Relaxed crystal structures

HfWC2 (I41/amd), relaxed in r2SCAN:
{"group": "I4_1/amd", "origin": 1, "cell": {"a": 4.488, "c": 8.94}, "sites": [["Hf", "4a", 0, 0, 0], ["W", "4b", 0, 0, 0.5], ["C", "8e", 0, 0, 0.2526]]}

TaNbC2 (Fd-3m), relaxed in r2SCAN:
{"group": "Fd-3m", "origin": 2, "cell": {"a": 8.945}, "sites": [["Ta", "16c", 0, 0, 0], ["Nb", "16d", 0.5, 0.5, 0.5], ["C", "32e", 0.2485, 0.2485, 0.2485]]}
